Relaxed crystal structures

HfWO4 (I-4m2), relaxed in r2SCAN:
{"group": "I-4m2", "cell": {"a": 3.985, "c": 10.015}, "sites": [["Hf", "2a", 0, 0, 0], ["W", "2c", 0, 0.5, 0.25], ["O", "4e", 0, 0, 0.22], ["O", "4f", 0, 0.5, 0.0434]]}

HfWO4 (P21/c), relaxed in r2SCAN:
{"group": "P2_1/c", "cell": {"a": 11.997, "b": 4.876, "c": 5.738, "beta": 122.21}, "sites": [["W", "4e", 0.1072, 0.9909, 0.0198], ["Hf", "4e", 0.3682, 0.0029, 0.0079], ["O", "4e", 0.0528, 0.2285, 0.2314], ["O", "4e", 0.1856, 0.7097, 0.3198], ["O", "4e", 0.2888, 0.3136, 0.7162], ["O", "4e", 0.448, 0.8101, 0.8042]]}

HfWO4 (P21/c), relaxed in r2SCAN:
{"group": "P2_1/n", "cell": {"a": 11.942, "b": 4.882, "c": 5.674, "beta": 121.74}, "sites": [["W", "4e", 0.1042, 0.0162, 0.0046], ["Hf", "4e", 0.3674, 0.052, -0.0062], ["O", "4e", 0.0518, 0.2319, 0.2261], ["O", "4e", 0.2893, 0.2319, 0.2044], ["O", "4e", 0.1909, 0.8389, 0.8058], ["O", "4e", 0.5592, 0.1958, 0.2162]]}

HfWO4 (P21/c), relaxed in r2SCAN:
{"group": "P2_1/c", "cell": {"a": 10.422, "b": 4.873, "c": 5.721, "beta": 105.33}, "sites": [["W", "4e", 0.1085, 0.9915, 0.9528], ["Hf", "4e", 0.3712, 0.0057, 0.7592], ["O", "4e", 0.0494, 0.2442, 0.1854], ["O", "4e", 0.1929, 0.7246, 0.219], ["O", "4e", 0.285, 0.297, 0.5181], ["O", "4e", 0.4598, 0.7328, 0.5815]]}

HfWO4 (Pmn21), relaxed in r2SCAN:
{"group": "Pmn2_1", "cell": {"a": 8.703, "b": 10.189, "c": 4.805}, "sites": [["W", "2a", 0, 0.8806, 0], ["W", "4b", 0.1475, 0.1005, -0.0171], ["Hf", "2a", 0, 0.3538, 0.4758], ["Hf", "4b", 0.1778, 0.6305, 0.4844], ["O", "2a", 0, 0.0338, 0.2775], ["O", "2a", 0, 0.1902, 0.7309], ["O", "4b", 0.323, 0.0535, 0.2483], ["O", "2a", 0, 0.5369, 0.2836], ["O", "2a", 0, 0.7104, 0.7277], ["O", "4b", 0.3247, 0.5525, 0.1866], ["O", "4b", 0.3323, 0.1944, 0.7472], ["O", "4b", 0.3451, 0.7275, 0.6978]]}

HfWO4 (P21/c), relaxed in r2SCAN:
{"group": "P2_1/c", "cell": {"a": 10.08, "b": 4.862, "c": 5.69, "beta": 93.12}, "sites": [["W", "4e", 0.1079, 0.9919, 0.1098], ["Hf", "4e", 0.3709, 0.0061, 0.8081], ["O", "4e", 0.0475, 0.2641, 0.8551], ["O", "4e", 0.195, 0.7238, 0.3551], ["O", "4e", 0.2829, 0.291, 0.5938], ["O", "4e", 0.4608, 0.7315, 0.5976]]}

HfWO4 (P21/c), relaxed in r2SCAN:
{"group": "P2_1/c", "cell": {"a": 29.565, "b": 5.067, "c": 5.457, "beta": 91.26}, "sites": [["W", "4e", 0.0369, 0.9927, 0.9004], ["W", "4e", 0.1244, 0.0084, 0.6024], ["W", "4e", 0.1982, 0.9896, 0.4026], ["Hf", "4e", 0.29, 0.0316, 0.0869], ["Hf", "4e", 0.3677, 0.963, 0.5721], ["Hf", "4e", 0.4614, 0.0396, 0.2515], ["O", "4e", 0.0189, 0.2115, 0.188], ["O", "4e", 0.0624, 0.6895, 0.0942], ["O", "4e", 0.099, 0.3107, 0.4086], ["O", "4e", 0.1428, 0.7848, 0.3181], ["O", "4e", 0.1802, 0.217, 0.6878], ["O", "4e", 0.2275, 0.6925, 0.6045], ["O", "4e", 0.2585, 0.3294, 0.9126], ["O", "4e", 0.3198, 0.7603, 0.8492], ["O", "4e", 0.3387, 0.2521, 0.7974], ["O", "4e", 0.4039, 0.6899, 0.7656], ["O", "4e", 0.425, 0.3106, 0.0575], ["O", "4e", 0.4912, 0.7542, 0.0206]]}

HfWO4 (P21/c), no spin, relaxed in r2SCAN:
{"group": "P2_1/c", "cell": {"a": 30.182, "b": 4.894, "c": 5.71, "beta": 95.04}, "sites": [["W", "4e", 0.0364, 0.9927, 0.9182], ["W", "4e", 0.1224, 0.0083, 0.6611], ["W", "4e", 0.1951, 0.9933, 0.4964], ["Hf", "4e", 0.2828, 0.0037, 0.2154], ["Hf", "4e", 0.3692, -0.0033, 0.6142], ["Hf", "4e", 0.4566, 0.0016, 0.3005], ["O", "4e", 0.0178, 0.2248, 0.1841], ["O", "4e", 0.0623, 0.7037, 0.1369], ["O", "4e", 0.0965, 0.2958, 0.4416], ["O", "4e", 0.1417, 0.769, 0.4014], ["O", "4e", 0.1762, 0.2353, 0.7568], ["O", "4e", 0.2229, 0.721, 0.732], ["O", "4e", 0.2545, 0.3005, 0.0057], ["O", "4e", 0.3128, 0.7347, 0.0077], ["O", "4e", 0.3397, 0.2745, 0.8157], ["O", "4e", 0.3997, 0.7253, 0.8439], ["O", "4e", 0.4262, 0.2771, 0.073], ["O", "4e", 0.4867, 0.7271, 0.0986]]}

HfWO4 (P21/c), relaxed in r2SCAN:
{"group": "P2_1/c", "cell": {"a": 30.498, "b": 4.874, "c": 5.738, "beta": 93.69}, "sites": [["W", "4e", 0.0359, 0.9925, 0.9139], ["W", "4e", 0.1209, 0.0083, 0.6459], ["W", "4e", 0.1926, 0.9924, 0.4722], ["Hf", "4e", 0.2796, 0.0017, 0.1987], ["Hf", "4e", 0.3677, -0.0007, 0.9193], ["Hf", "4e", 0.4559, 0.0004, 0.6399], ["O", "4e", 0.0177, 0.2237, 0.1827], ["O", "4e", 0.0614, 0.7023, 0.1287], ["O", "4e", 0.0955, 0.2981, 0.431], ["O", "4e", 0.1394, 0.7747, 0.3794], ["O", "4e", 0.1747, 0.2266, 0.7409], ["O", "4e", 0.2188, 0.7094, 0.6936], ["O", "4e", 0.2532, 0.3141, 0.987], ["O", "4e", 0.3064, 0.8087, 0.9163], ["O", "4e", 0.341, 0.191, 0.2029], ["O", "4e", 0.3946, 0.8079, 0.6365], ["O", "4e", 0.4291, 0.1923, 0.9226], ["O", "4e", 0.4827, 0.8075, 0.3573]]}

HfWO4 (P21/c), relaxed in r2SCAN:
{"group": "P2_1/c", "cell": {"a": 30.184, "b": 4.894, "c": 5.71, "beta": 95.04}, "sites": [["W", "4e", 0.0364, 0.9927, 0.9182], ["W", "4e", 0.1224, 0.0083, 0.6611], ["W", "4e", 0.1951, 0.9933, 0.4963], ["Hf", "4e", 0.2828, 0.0037, 0.2153], ["Hf", "4e", 0.3692, -0.0033, 0.6141], ["Hf", "4e", 0.4566, 0.0016, 0.3006], ["O", "4e", 0.0178, 0.2248, 0.1841], ["O", "4e", 0.0623, 0.7037, 0.1369], ["O", "4e", 0.0965, 0.2958, 0.4415], ["O", "4e", 0.1417, 0.769, 0.4015], ["O", "4e", 0.1761, 0.2354, 0.7568], ["O", "4e", 0.2229, 0.7211, 0.7321], ["O", "4e", 0.2545, 0.3004, 0.0056], ["O", "4e", 0.3128, 0.7348, 0.0076], ["O", "4e", 0.3397, 0.2746, 0.8156], ["O", "4e", 0.3997, 0.7253, 0.8438], ["O", "4e", 0.4262, 0.2771, 0.073], ["O", "4e", 0.4867, 0.7271, 0.0986]]}
